Relaxed crystal structures

YPb3 (Pm-3m), relaxed in PBE:
{"group": "Pm-3m", "cell": {"a": 4.898}, "sites": [["Y", "1a", 0, 0, 0], ["Pb", "3c", 0, 0.5, 0.5]]}

SrPd3 (Pm-3m), relaxed in PBE:
{"group": "Pm-3m", "cell": {"a": 4.247}, "sites": [["Sr", "1a", 0, 0, 0], ["Pd", "3c", 0, 0.5, 0.5]]}
